Relaxed surfaces of Ca3Ir4Ge13 (Pm-3n)

Miller indices refer to the conventional cell with roughly a = 9.1 Å. A slab's termination, or an adsorbate's site, needn't be the most stable one. Unless it was free, the lattice is the bulk crystal's, which may come from another functional.

A (100) slab with CH3 added as an adsorbate (1 C, 6 Ca, 26 Ge, 3 H and 8 Ir atoms), relaxed in r2SCAN with the first 24 atoms held:
44
Lattice="9.0431 0 0 0 9.0431 0 0 0 24.0631" pbc="T T F"
Ge 0 0.216 5.889
Ge 1.753 7.486 6.134
Ge 7.29 7.486 6.134
Ca 4.522 6.56 6.391
Ge 3.163 0.114 7.622
Ge 5.88 0.114 7.622
Ge 0 1.397 8.184
Ge 3.198 4.407 8.25
Ge 5.845 4.407 8.25
Ge 0 7.789 8.195
Ca 0 4.525 8.421
Ir 2.299 6.736 8.526
Ir 6.744 6.736 8.526
Ir 2.256 2.193 8.655
Ir 6.787 2.193 8.655
Ge 4.522 1.856 9.499
Ge 4.522 7.187 9.499
Ca 2.261 0 10.782
Ca 6.782 0 10.782
Ge 1.856 3.239 10.782
Ge 7.187 3.239 10.782
Ge 4.522 4.522 10.782
Ge 1.856 5.804 10.782
Ge 7.187 5.804 10.782
Ge 4.529 2 12.026
Ge 4.524 7.191 12.131
Ir 2.234 6.844 12.933
Ir 6.814 6.831 12.933
Ir 6.756 2.296 13.048
Ir 2.307 2.278 13.066
Ge 9.038 1.2 13.184
Ca 9.038 4.581 13.17
Ge 0.001 7.728 13.265
Ge 3.218 4.649 13.415
Ge 5.889 4.631 13.441
Ge 3.145 9.001 13.736
Ge 5.873 8.967 13.724
Ca 4.559 2.299 15.123
Ge 1.083 2.623 15.215
Ge 7.749 2.112 15.375
H 2.667 1.126 16.684
C 2.154 2.084 16.836
H 2.866 2.879 17.098
H 1.503 1.969 17.703

A (100) slab (6 Ca, 26 Ge and 8 Ir atoms), relaxed in RPBE with the first 18 atoms held:
40
Lattice="9.1862 0 0 0 9.1862 0 0 0 22.8892" pbc="T T F"
Ge 2.715 0 9.469
Ge 6.471 0 9.469
Ge 0 0 10.786
Ca 4.593 2.297 10.786
Ge 1.317 2.715 10.786
Ge 7.869 2.715 10.786
Ge 1.317 6.471 10.786
Ge 7.869 6.471 10.786
Ca 4.593 6.89 10.786
Ge 2.715 0 12.103
Ge 6.471 0 12.103
Ge 3.276 4.593 12.664
Ge 5.91 4.593 12.664
Ir 2.297 2.297 13.083
Ir 6.89 2.297 13.083
Ca 0 4.593 13.083
Ir 2.297 6.89 13.083
Ir 6.89 6.89 13.083
Ge 4.593 1.429 7.752
Ge 4.593 7.757 7.752
Ge 0 1.37 8.179
Ge 3.274 4.593 8.211
Ge 5.912 4.593 8.211
Ge 0 7.816 8.179
Ca 0 4.593 8.421
Ir 2.335 2.327 8.606
Ir 6.852 2.327 8.606
Ir 2.335 6.859 8.606
Ir 6.852 6.859 8.606
Ge 0 1.339 13.495
Ge 0 7.847 13.495
Ge 4.593 1.566 13.866
Ge 4.593 7.62 13.866
Ca 2.282 0 15.292
Ca 6.904 0 15.292
Ge 4.593 4.593 15.252
Ge 2.29 3.244 15.481
Ge 6.897 3.244 15.481
Ge 2.29 5.943 15.481
Ge 6.897 5.943 15.481

A (100) slab (6 Ca, 26 Ge and 8 Ir atoms), relaxed in RPBE with the first 20 atoms held:
40
Lattice="9.1862 0 0 0 9.1862 0 0 0 22.8892" pbc="T T F"
Ge 2.29 3.244 6.158
Ge 6.897 3.244 6.158
Ge 2.29 5.943 6.158
Ge 6.897 5.943 6.158
Ca 2.282 0 6.347
Ca 6.904 0 6.347
Ge 4.593 4.593 6.387
Ge 4.593 1.566 7.773
Ge 4.593 7.62 7.773
Ge 0 1.339 8.144
Ge 0 7.847 8.144
Ir 2.297 2.297 8.557
Ir 6.89 2.297 8.557
Ca 0 4.593 8.557
Ir 2.297 6.89 8.557
Ir 6.89 6.89 8.557
Ge 3.276 4.593 8.975
Ge 5.91 4.593 8.975
Ge 2.715 0 9.536
Ge 6.471 0 9.536
Ge 0 0 10.787
Ca 4.593 2.363 10.887
Ge 1.337 2.82 10.851
Ge 7.849 2.82 10.851
Ge 1.337 6.367 10.851
Ge 7.849 6.367 10.851
Ca 4.593 6.824 10.887
Ge 2.726 0 12.253
Ge 6.461 0 12.253
Ir 2.329 2.335 13.034
Ir 6.857 2.335 13.034
Ir 2.329 6.851 13.034
Ir 6.857 6.851 13.034
Ca 0 4.593 13.258
Ge 0 1.37 13.397
Ge 3.274 4.593 13.43
Ge 5.912 4.593 13.43
Ge 0 7.816 13.397
Ge 4.593 1.434 13.912
Ge 4.593 7.752 13.912

A (100) slab with N added as an adsorbate (6 Ca, 26 Ge, 8 Ir and 1 N atoms), relaxed in RPBE with the first 20 atoms held:
41
Lattice="9.1862 0 0 0 9.1862 0 0 0 22.8892" pbc="T T F"
Ge 4.593 1.429 6.502
Ge 4.593 7.757 6.502
Ge 0 1.37 6.929
Ge 0 7.816 6.929
Ge 3.274 4.593 6.961
Ge 5.912 4.593 6.961
Ca 0 4.593 7.171
Ir 2.335 2.327 7.356
Ir 6.852 2.327 7.356
Ir 2.335 6.859 7.356
Ir 6.852 6.859 7.356
Ge 2.715 0 8.219
Ge 6.471 0 8.219
Ge 0 0 9.536
Ca 4.593 2.297 9.536
Ge 1.317 2.715 9.536
Ge 7.869 2.715 9.536
Ge 1.317 6.471 9.536
Ge 7.869 6.471 9.536
Ca 4.593 6.89 9.536
Ge 2.634 9.184 10.797
Ge 6.553 9.184 10.797
Ir 2.309 2.267 11.828
Ir 6.877 2.267 11.828
Ir 2.308 6.916 11.83
Ir 6.878 6.916 11.83
Ge 3.239 4.592 11.877
Ge 5.947 4.592 11.877
Ca 0 4.593 12.061
Ge 0 1.329 12.241
Ge 0 7.856 12.241
Ge 4.593 1.581 12.645
Ge 4.593 7.606 12.642
N 4.593 0 13.766
Ca 2.308 9.185 14.092
Ca 6.878 9.185 14.092
Ge 2.268 3.242 14.266
Ge 6.918 3.242 14.266
Ge 2.274 5.945 14.269
Ge 6.912 5.945 14.269
Ge 4.593 4.59 14.358

A (100) slab with N added as an adsorbate (6 Ca, 26 Ge, 8 Ir and 1 N atoms), relaxed in RPBE with the first 20 atoms held:
41
Lattice="9.1862 0 0 0 9.1862 0 0 0 22.8892" pbc="T T F"
Ge 4.593 1.429 6.502
Ge 4.593 7.757 6.502
Ge 0 1.37 6.929
Ge 0 7.816 6.929
Ge 3.274 4.593 6.961
Ge 5.912 4.593 6.961
Ca 0 4.593 7.171
Ir 2.335 2.327 7.356
Ir 6.852 2.327 7.356
Ir 2.335 6.859 7.356
Ir 6.852 6.859 7.356
Ge 2.715 0 8.219
Ge 6.471 0 8.219
Ge 0 0 9.536
Ca 4.593 2.297 9.536
Ge 1.317 2.715 9.536
Ge 7.869 2.715 9.536
Ge 1.317 6.471 9.536
Ge 7.869 6.471 9.536
Ca 4.593 6.89 9.536
Ge 2.574 0 10.813
Ge 6.609 0 10.812
Ir 2.309 2.276 11.844
Ir 6.881 2.276 11.844
Ir 2.309 6.911 11.844
Ir 6.881 6.91 11.844
Ge 3.27 4.593 11.912
Ge 5.923 4.593 11.914
Ca 0.003 4.593 11.994
Ge 0.001 1.513 12.395
Ge 0.001 7.674 12.395
Ge 4.595 1.409 12.521
Ge 4.595 7.777 12.521
N -0.001 0 13.598
Ca 2.23 0 14.081
Ca 6.954 0 14.081
Ge 2.329 3.242 14.301
Ge 6.865 3.24 14.304
Ge 2.329 5.945 14.301
Ge 6.865 5.946 14.304
Ge 4.598 4.593 14.379

A (100) slab (6 Ca, 26 Ge and 8 Ir atoms), relaxed in RPBE with the first 20 atoms held:
40
Lattice="9.1862 0 0 0 9.1862 0 0 0 22.8892" pbc="T T F"
Ge 4.593 1.429 6.502
Ge 4.593 7.757 6.502
Ge 0 1.37 6.929
Ge 0 7.816 6.929
Ge 3.274 4.593 6.961
Ge 5.912 4.593 6.961
Ca 0 4.593 7.171
Ir 2.335 2.327 7.356
Ir 6.852 2.327 7.356
Ir 2.335 6.859 7.356
Ir 6.852 6.859 7.356
Ge 2.715 0 8.219
Ge 6.471 0 8.219
Ge 0 0 9.536
Ca 4.593 2.297 9.536
Ge 1.317 2.715 9.536
Ge 7.869 2.715 9.536
Ge 1.317 6.471 9.536
Ge 7.869 6.471 9.536
Ca 4.593 6.89 9.536
Ge 2.673 0 10.797
Ge 6.513 0 10.797
Ir 2.315 2.264 11.839
Ir 6.871 2.264 11.839
Ir 2.315 6.923 11.839
Ir 6.871 6.923 11.839
Ge 3.253 4.593 11.919
Ge 5.934 4.593 11.919
Ca 0 4.594 12.079
Ge 0 1.328 12.198
Ge 0 7.859 12.2
Ge 4.593 1.405 12.508
Ge 4.593 7.782 12.508
Ca 2.224 0.001 14.005
Ca 6.962 0.001 14.005
Ge 2.292 3.235 14.29
Ge 6.894 3.235 14.29
Ge 2.29 5.953 14.29
Ge 6.896 5.953 14.29
Ge 4.593 4.596 14.4

A (100) slab with CO added as an adsorbate (1 C, 6 Ca, 26 Ge, 8 Ir and 1 O atoms), relaxed in RPBE with the first 20 atoms held:
42
Lattice="9.1862 0 0 0 9.1862 0 0 0 22.8892" pbc="T T F"
Ge 2.29 3.244 6.158
Ge 6.897 3.244 6.158
Ge 2.29 5.943 6.158
Ge 6.897 5.943 6.158
Ca 2.282 0 6.347
Ca 6.904 0 6.347
Ge 4.593 4.593 6.387
Ge 4.593 1.566 7.773
Ge 4.593 7.62 7.773
Ge 0 1.339 8.144
Ge 0 7.847 8.144
Ir 2.297 2.297 8.557
Ir 6.89 2.297 8.557
Ca 0 4.593 8.557
Ir 2.297 6.89 8.557
Ir 6.89 6.89 8.557
Ge 3.276 4.593 8.975
Ge 5.91 4.593 8.975
Ge 2.715 0 9.536
Ge 6.471 0 9.536
Ge 9.137 0.023 10.722
Ge 7.948 2.636 10.843
Ge 1.407 2.994 10.841
Ge 1.395 6.175 10.836
Ca 4.632 2.36 10.869
Ge 7.887 6.598 10.893
Ca 4.63 6.835 10.899
Ge 2.677 0.044 12.168
Ge 6.379 9.17 12.315
Ir 6.897 2.314 13.031
Ir 2.357 2.352 13.009
Ir 2.371 6.876 12.982
Ge 5.929 4.556 13.2
Ca 0.026 4.635 13.258
Ge 3.315 4.618 13.255
Ir 6.959 6.875 13.302
Ge 0.152 7.98 13.275
Ge 0.052 1.459 13.476
Ge 4.6 1.5 13.926
Ge 4.48 7.922 13.899
C 7.14 6.803 15.171
O 7.276 6.754 16.331

A (100) slab (6 Ca, 26 Ge and 8 Ir atoms), relaxed in RPBE with the first 20 atoms held:
40
Lattice="9.1862 0 0 0 9.1862 0 0 0 22.8892" pbc="T T F"
Ge 2.29 3.244 6.158
Ge 6.897 3.244 6.158
Ge 2.29 5.943 6.158
Ge 6.897 5.943 6.158
Ca 2.282 0 6.347
Ca 6.904 0 6.347
Ge 4.593 4.593 6.387
Ge 4.593 1.566 7.773
Ge 4.593 7.62 7.773
Ge 0 1.339 8.144
Ge 0 7.847 8.144
Ir 2.297 2.297 8.557
Ir 6.89 2.297 8.557
Ca 0 4.593 8.557
Ir 2.297 6.89 8.557
Ir 6.89 6.89 8.557
Ge 3.276 4.593 8.975
Ge 5.91 4.593 8.975
Ge 2.715 0 9.536
Ge 6.471 0 9.536
Ge 0.029 0.002 10.771
Ca 4.602 2.373 10.895
Ge 7.876 2.72 10.858
Ge 1.353 2.845 10.856
Ge 1.348 6.339 10.855
Ge 7.878 6.466 10.855
Ca 4.597 6.817 10.893
Ge 2.704 0.003 12.255
Ge 6.407 -0.001 12.271
Ir 2.329 2.342 13.041
Ir 6.859 2.332 13.044
Ir 2.328 6.85 13.038
Ir 6.86 6.856 13.04
Ca 9.182 4.6 13.249
Ge 0.008 1.376 13.433
Ge 3.282 4.597 13.434
Ge 5.908 4.596 13.42
Ge 0.007 7.817 13.436
Ge 4.586 1.441 13.927
Ge 4.589 7.746 13.926

A (100) slab with CO2H added as an adsorbate (1 C, 6 Ca, 26 Ge, 1 H, 8 Ir and 2 O atoms), relaxed in RPBE with the first 20 atoms held:
44
Lattice="9.1862 0 0 0 9.1862 0 0 0 22.8892" pbc="T T F"
Ge 4.593 1.429 6.502
Ge 4.593 7.757 6.502
Ge 0 1.37 6.929
Ge 0 7.816 6.929
Ge 3.274 4.593 6.961
Ge 5.912 4.593 6.961
Ca 0 4.593 7.171
Ir 2.335 2.327 7.356
Ir 6.852 2.327 7.356
Ir 2.335 6.859 7.356
Ir 6.852 6.859 7.356
Ge 2.715 0 8.219
Ge 6.471 0 8.219
Ge 0 0 9.536
Ca 4.593 2.297 9.536
Ge 1.317 2.715 9.536
Ge 7.869 2.715 9.536
Ge 1.317 6.471 9.536
Ge 7.869 6.471 9.536
Ca 4.593 6.89 9.536
Ge 2.477 0.002 10.816
Ge 6.663 0.005 10.821
Ca 9.166 4.601 11.635
Ge 3.302 4.601 11.737
Ir 6.892 6.879 11.836
Ir 2.349 2.291 11.877
Ir 6.905 2.287 11.897
Ge 5.871 4.575 11.858
Ir 2.291 6.871 11.862
Ge 0.032 1.413 12.465
Ge 9.182 7.738 12.454
Ge 4.577 7.84 12.469
Ge 4.62 1.508 12.568
Ge 1.381 3.366 13.992
Ge 5.424 6.049 14.143
Ca 2.303 9.115 14.136
Ca 6.926 9.147 14.053
Ge 7.799 3.168 14.226
Ge 1.644 5.998 14.224
Ge 7.97 5.969 14.165
C 2.076 2.555 15.771
O 2.309 1.348 15.985
H 2.1 4.318 16.462
O 2.27 3.409 16.8

A (100) slab (6 Ca, 26 Ge and 8 Ir atoms), relaxed in RPBE with the first 20 atoms held:
40
Lattice="9.1862 0 0 0 9.1862 0 0 0 22.8892" pbc="T T F"
Ge 4.593 1.429 6.502
Ge 4.593 7.757 6.502
Ge 0 1.37 6.929
Ge 0 7.816 6.929
Ge 3.274 4.593 6.961
Ge 5.912 4.593 6.961
Ca 0 4.593 7.171
Ir 2.335 2.327 7.356
Ir 6.852 2.327 7.356
Ir 2.335 6.859 7.356
Ir 6.852 6.859 7.356
Ge 2.715 0 8.219
Ge 6.471 0 8.219
Ge 0 0 9.536
Ca 4.593 2.297 9.536
Ge 1.317 2.715 9.536
Ge 7.869 2.715 9.536
Ge 1.317 6.471 9.536
Ge 7.869 6.471 9.536
Ca 4.593 6.89 9.536
Ge 2.454 0.011 10.797
Ge 6.706 0.017 10.823
Ca 0.012 4.591 11.666
Ir 2.354 2.297 11.822
Ge 3.259 4.61 11.829
Ir 6.896 6.891 11.841
Ir 6.879 2.313 11.879
Ge 5.849 4.593 11.905
Ir 2.289 6.905 11.857
Ge 4.61 1.517 12.54
Ge 9.185 7.768 12.477
Ge 4.575 7.857 12.483
Ge 0.03 1.565 12.578
Ca 2.259 0.01 14.043
Ca 6.944 9.182 14.031
Ge 1.536 3.163 14.24
Ge 7.813 3.188 14.23
Ge 1.646 5.939 14.208
Ge 8.009 6.004 14.177
Ge 5.469 6.077 14.17

A (100) slab with OH added as an adsorbate (6 Ca, 26 Ge, 1 H, 8 Ir and 1 O atoms), relaxed in r2SCAN with the first 24 atoms held:
42
Lattice="9.0431 0 0 0 9.0431 0 0 0 24.0631" pbc="T T F"
Ge 0 0.216 5.889
Ge 1.753 7.486 6.134
Ge 7.29 7.486 6.134
Ca 4.522 6.56 6.391
Ge 3.163 0.114 7.622
Ge 5.88 0.114 7.622
Ge 0 1.397 8.184
Ge 3.198 4.407 8.25
Ge 5.845 4.407 8.25
Ge 0 7.789 8.195
Ca 0 4.525 8.421
Ir 2.299 6.736 8.526
Ir 6.744 6.736 8.526
Ir 2.256 2.193 8.655
Ir 6.787 2.193 8.655
Ge 4.522 1.856 9.499
Ge 4.522 7.187 9.499
Ca 2.261 0 10.782
Ca 6.782 0 10.782
Ge 1.856 3.239 10.782
Ge 7.187 3.239 10.782
Ge 4.522 4.522 10.782
Ge 1.856 5.804 10.782
Ge 7.187 5.804 10.782
Ge 4.494 2 12.05
Ge 4.519 7.159 12.122
Ir 2.238 6.816 12.939
Ir 6.81 6.839 12.929
Ir 6.737 2.266 13.046
Ge 0.004 1.187 13.066
Ir 2.28 2.311 13.079
Ca 0.016 4.59 13.142
Ge 0.007 7.721 13.222
Ge 5.815 4.641 13.396
Ge 3.141 4.609 13.482
Ge 3.178 8.956 13.737
Ge 5.903 8.991 13.733
Ca 4.578 2.247 15.238
Ge 7.92 2.605 15.16
Ge 1.249 1.758 15.344
O 6.534 2.197 16.462
H 6.883 2.15 17.357

A (100) slab with OH added as an adsorbate (6 Ca, 26 Ge, 1 H, 8 Ir and 1 O atoms), relaxed in r2SCAN with the first 23 atoms held:
42
Lattice="9.0431 0 0 0 9.0431 0 0 0 24.0631" pbc="T T F"
Ge 1.344 1.48 6.345
Ge 7.699 1.48 6.345
Ca 4.522 2.291 6.446
Ge 3.111 8.917 7.649
Ge 5.932 8.917 7.649
Ge 3.187 4.611 8.173
Ge 5.856 4.611 8.173
Ca 0 4.514 8.359
Ge 0 7.715 8.448
Ir 2.306 2.32 8.509
Ir 6.737 2.32 8.509
Ge 0 1.231 8.622
Ir 2.251 6.836 8.637
Ir 6.792 6.836 8.637
Ge 4.522 1.856 9.499
Ge 4.522 7.187 9.499
Ca 2.261 0 10.782
Ca 6.782 0 10.782
Ge 1.856 3.239 10.782
Ge 7.187 3.239 10.782
Ge 4.522 4.522 10.782
Ge 1.856 5.804 10.782
Ge 7.187 5.804 10.782
Ge 4.522 7.001 12.024
Ge 4.522 2.121 12.124
Ir 2.237 2.234 12.941
Ir 6.806 2.234 12.941
Ir 2.302 6.785 13.019
Ir 6.741 6.785 13.019
Ge 0 7.741 13.143
Ca 0 4.551 13.241
Ge 0 1.409 13.256
Ge 3.193 4.431 13.511
Ge 5.85 4.431 13.511
Ge 2.583 0.042 14.012
Ge 6.46 0.042 14.012
O 4.522 8.977 15.047
Ca 4.522 6.719 15.161
Ge 1.363 7.112 15.46
Ge 7.68 7.112 15.46
Ge 0 0.319 15.614
H 4.522 0.74 15.575

A (100) slab with CO added as an adsorbate (1 C, 6 Ca, 26 Ge, 8 Ir and 1 O atoms), relaxed in r2SCAN with the first 24 atoms held:
42
Lattice="9.0431 0 0 0 9.0431 0 0 0 24.0631" pbc="T T F"
Ge 0 0.216 5.889
Ge 1.753 7.486 6.134
Ge 7.29 7.486 6.134
Ca 4.522 6.56 6.391
Ge 3.163 0.114 7.622
Ge 5.88 0.114 7.622
Ge 0 1.397 8.184
Ge 3.198 4.407 8.25
Ge 5.845 4.407 8.25
Ge 0 7.789 8.195
Ca 0 4.525 8.421
Ir 2.299 6.736 8.526
Ir 6.744 6.736 8.526
Ir 2.256 2.193 8.655
Ir 6.787 2.193 8.655
Ge 4.522 1.856 9.499
Ge 4.522 7.187 9.499
Ca 2.261 0 10.782
Ca 6.782 0 10.782
Ge 1.856 3.239 10.782
Ge 7.187 3.239 10.782
Ge 4.522 4.522 10.782
Ge 1.856 5.804 10.782
Ge 7.187 5.804 10.782
Ge 4.567 1.956 12.035
Ge 4.506 6.928 12.105
Ge 0.04 1.235 12.863
Ir 2.329 2.287 13.019
Ir 6.799 6.792 12.954
Ir 6.781 2.284 13.061
Ge 9.004 7.746 13.059
Ca 0.042 4.466 13.193
Ir 2.238 6.724 13.192
Ge 3.398 4.47 13.348
Ge 6.006 4.576 13.622
Ge 5.933 8.9 13.844
Ge 3.212 8.984 13.831
C 1.953 6.383 15
Ge 7.795 1.296 15.177
Ge 1.444 1.402 15.202
Ca 4.57 2.249 15.157
O 1.773 6.148 16.12

A (100) slab with CO added as an adsorbate (1 C, 6 Ca, 26 Ge, 8 Ir and 1 O atoms), relaxed in r2SCAN with the first 23 atoms held:
42
Lattice="9.0431 0 0 0 9.0431 0 0 0 24.0631" pbc="T T F"
Ge 1.344 1.48 6.345
Ge 7.699 1.48 6.345
Ca 4.522 2.291 6.446
Ge 3.111 8.917 7.649
Ge 5.932 8.917 7.649
Ge 3.187 4.611 8.173
Ge 5.856 4.611 8.173
Ca 0 4.514 8.359
Ge 0 7.715 8.448
Ir 2.306 2.32 8.509
Ir 6.737 2.32 8.509
Ge 0 1.231 8.622
Ir 2.251 6.836 8.637
Ir 6.792 6.836 8.637
Ge 4.522 1.856 9.499
Ge 4.522 7.187 9.499
Ca 2.261 0 10.782
Ca 6.782 0 10.782
Ge 1.856 3.239 10.782
Ge 7.187 3.239 10.782
Ge 4.522 4.522 10.782
Ge 1.856 5.804 10.782
Ge 7.187 5.804 10.782
Ge 4.519 2.084 12.074
Ge 4.569 7.283 12.105
Ir 6.796 2.246 12.923
Ir 2.311 6.806 12.985
Ir 6.78 6.758 13.025
Ca 0.062 4.562 13.134
Ir 2.294 2.345 13.168
Ge 3.426 4.612 13.179
Ge 9.02 1.363 13.341
Ge 0.025 7.811 13.304
Ge 6.008 4.459 13.535
Ge 3.236 0.077 13.881
Ge 5.9 0.169 13.965
C 2.23 2.777 14.976
Ca 4.537 6.608 15.246
Ge 1.789 7.567 15.405
Ge 7.271 7.58 15.436
Ge 0.014 0.242 15.654
O 2.233 3.102 16.088

A (100) slab with H added as an adsorbate (6 Ca, 26 Ge, 1 H and 8 Ir atoms), relaxed in RPBE with the first 20 atoms held:
41
Lattice="9.1862 0 0 0 9.1862 0 0 0 22.8892" pbc="T T F"
Ge 4.593 1.429 6.502
Ge 4.593 7.757 6.502
Ge 0 1.37 6.929
Ge 0 7.816 6.929
Ge 3.274 4.593 6.961
Ge 5.912 4.593 6.961
Ca 0 4.593 7.171
Ir 2.335 2.327 7.356
Ir 6.852 2.327 7.356
Ir 2.335 6.859 7.356
Ir 6.852 6.859 7.356
Ge 2.715 0 8.219
Ge 6.471 0 8.219
Ge 0 0 9.536
Ca 4.593 2.297 9.536
Ge 1.317 2.715 9.536
Ge 7.869 2.715 9.536
Ge 1.317 6.471 9.536
Ge 7.869 6.471 9.536
Ca 4.593 6.89 9.536
Ge 6.701 0.026 10.806
Ge 2.509 9.17 10.778
Ge 5.928 4.632 11.708
Ir 2.327 2.249 11.83
Ge 3.253 4.587 11.847
Ir 2.262 6.91 11.828
Ir 6.9 6.915 11.819
Ir 6.914 2.306 11.919
Ca 0.015 4.581 12.03
Ge 0.027 1.374 12.342
Ge 9.177 7.74 12.333
Ge 4.6 1.363 12.509
Ge 4.559 7.722 12.522
Ca 2.2 0.014 14.013
Ca 6.92 9.032 14.025
Ge 5.704 3.403 14.11
Ge 2.965 3.188 14.249
Ge 3.097 6.003 14.23
Ge 5.992 6.06 14.21
H 8.825 3.903 14.431
Ge 8.063 2.492 14.51

A (100) slab with H added as an adsorbate (6 Ca, 26 Ge, 1 H and 8 Ir atoms), relaxed in RPBE with the first 20 atoms held:
41
Lattice="9.1862 0 0 0 9.1862 0 0 0 22.8892" pbc="T T F"
Ge 2.29 3.244 6.158
Ge 6.897 3.244 6.158
Ge 2.29 5.943 6.158
Ge 6.897 5.943 6.158
Ca 2.282 0 6.347
Ca 6.904 0 6.347
Ge 4.593 4.593 6.387
Ge 4.593 1.566 7.773
Ge 4.593 7.62 7.773
Ge 0 1.339 8.144
Ge 0 7.847 8.144
Ir 2.297 2.297 8.557
Ir 6.89 2.297 8.557
Ca 0 4.593 8.557
Ir 2.297 6.89 8.557
Ir 6.89 6.89 8.557
Ge 3.276 4.593 8.975
Ge 5.91 4.593 8.975
Ge 2.715 0 9.536
Ge 6.471 0 9.536
Ge 1.368 2.981 10.848
Ge 1.399 6.204 10.848
Ge 9.153 9.173 10.757
Ca 4.603 2.364 10.886
Ge 7.892 2.614 10.874
Ge 7.932 6.529 10.85
Ca 4.624 6.818 10.884
Ge 2.62 9.173 12.193
Ge 6.399 0.002 12.293
Ir 2.339 2.333 13.023
Ir 2.344 6.845 13.017
Ir 6.886 6.849 13.034
Ir 6.88 2.306 13.18
Ca 0.006 4.568 13.292
Ge 3.3 4.582 13.342
Ge 0.071 1.304 13.39
Ge 5.939 4.585 13.358
Ge 0.041 7.781 13.463
Ge 4.531 1.363 13.893
Ge 4.595 7.728 13.914
H 6.969 1.99 14.778

A (100) slab (6 Ca, 26 Ge and 8 Ir atoms), relaxed in RPBE with the first 20 atoms held:
40
Lattice="9.1862 0 0 0 9.1862 0 0 0 22.8892" pbc="T T F"
Ge 4.593 1.429 6.502
Ge 4.593 7.757 6.502
Ge 0 1.37 6.929
Ge 0 7.816 6.929
Ge 3.274 4.593 6.961
Ge 5.912 4.593 6.961
Ca 0 4.593 7.171
Ir 2.335 2.327 7.356
Ir 6.852 2.327 7.356
Ir 2.335 6.859 7.356
Ir 6.852 6.859 7.356
Ge 2.715 0 8.219
Ge 6.471 0 8.219
Ge 0 0 9.536
Ca 4.593 2.297 9.536
Ge 1.317 2.715 9.536
Ge 7.869 2.715 9.536
Ge 1.317 6.471 9.536
Ge 7.869 6.471 9.536
Ca 4.593 6.89 9.536
Ge 6.715 0.017 10.809
Ge 2.505 9.171 10.78
Ir 2.332 2.247 11.815
Ge 3.273 4.592 11.833
Ge 5.922 4.616 11.81
Ir 2.271 6.917 11.824
Ir 6.907 6.91 11.823
Ir 6.918 2.307 11.865
Ca 0.031 4.587 11.977
Ge 9.181 7.711 12.346
Ge 0.029 1.344 12.406
Ge 4.61 1.427 12.545
Ge 4.59 7.721 12.556
Ca 2.231 0 14.002
Ca 6.922 9.148 14.047
Ge 2.881 3.213 14.217
Ge 5.84 3.226 14.229
Ge 3.127 5.977 14.206
Ge 6.047 6.016 14.233
Ge 8.34 2.773 14.385

A (100) slab with OH added as an adsorbate (6 Ca, 26 Ge, 1 H, 8 Ir and 1 O atoms), relaxed in RPBE with the first 20 atoms held:
42
Lattice="9.1862 0 0 0 9.1862 0 0 0 22.8892" pbc="T T F"
Ge 4.593 1.429 6.502
Ge 4.593 7.757 6.502
Ge 0 1.37 6.929
Ge 0 7.816 6.929
Ge 3.274 4.593 6.961
Ge 5.912 4.593 6.961
Ca 0 4.593 7.171
Ir 2.335 2.327 7.356
Ir 6.852 2.327 7.356
Ir 2.335 6.859 7.356
Ir 6.852 6.859 7.356
Ge 2.715 0 8.219
Ge 6.471 0 8.219
Ge 0 0 9.536
Ca 4.593 2.297 9.536
Ge 1.317 2.715 9.536
Ge 7.869 2.715 9.536
Ge 1.317 6.471 9.536
Ge 7.869 6.471 9.536
Ca 4.593 6.89 9.536
Ge 6.593 0 10.802
Ge 2.716 0 10.89
Ir 2.298 2.294 11.84
Ir 6.882 2.253 11.827
Ge 5.937 4.593 11.837
Ir 2.298 6.893 11.839
Ir 6.882 6.934 11.827
Ca 0.017 4.593 11.995
Ge 3.244 4.593 11.955
Ge 0.011 1.36 12.087
Ge 0.011 7.827 12.087
Ge 4.625 1.357 12.668
Ge 4.625 7.829 12.668
Ca 7.124 0.001 14.183
Ge 7.016 3.287 14.187
Ge 7.016 5.899 14.187
Ca 1.724 0.001 14.306
Ge 4.657 4.594 14.29
Ge 3.078 2.625 14.352
Ge 3.077 6.562 14.351
O 8.972 0.006 15.436
H 8.955 0.015 16.405

A (100) slab (6 Ca, 26 Ge and 8 Ir atoms), relaxed in RPBE with the first 20 atoms held:
40
Lattice="9.1862 0 0 0 9.1862 0 0 0 22.8892" pbc="T T F"
Ge 4.593 1.429 6.502
Ge 4.593 7.757 6.502
Ge 0 1.37 6.929
Ge 0 7.816 6.929
Ge 3.274 4.593 6.961
Ge 5.912 4.593 6.961
Ca 0 4.593 7.171
Ir 2.335 2.327 7.356
Ir 6.852 2.327 7.356
Ir 2.335 6.859 7.356
Ir 6.852 6.859 7.356
Ge 2.715 0 8.219
Ge 6.471 0 8.219
Ge 0 0 9.536
Ca 4.593 2.297 9.536
Ge 1.317 2.715 9.536
Ge 7.869 2.715 9.536
Ge 1.317 6.471 9.536
Ge 7.869 6.471 9.536
Ca 4.593 6.89 9.536
Ge 2.63 0 10.844
Ge 6.681 0 10.794
Ir 2.3 2.305 11.816
Ir 6.885 2.26 11.832
Ge 5.959 4.593 11.844
Ir 2.3 6.881 11.816
Ir 6.885 6.927 11.832
Ca 0.032 4.593 11.977
Ge 3.254 4.593 11.957
Ge 0.016 1.358 12.279
Ge 0.016 7.829 12.28
Ge 4.597 1.409 12.634
Ge 4.597 7.777 12.635
Ca 6.885 0.001 14.039
Ca 2.148 0.001 14.078
Ge 7.117 3.27 14.203
Ge 7.117 5.916 14.204
Ge 4.736 4.594 14.306
Ge 3.097 2.691 14.388
Ge 3.095 6.496 14.387
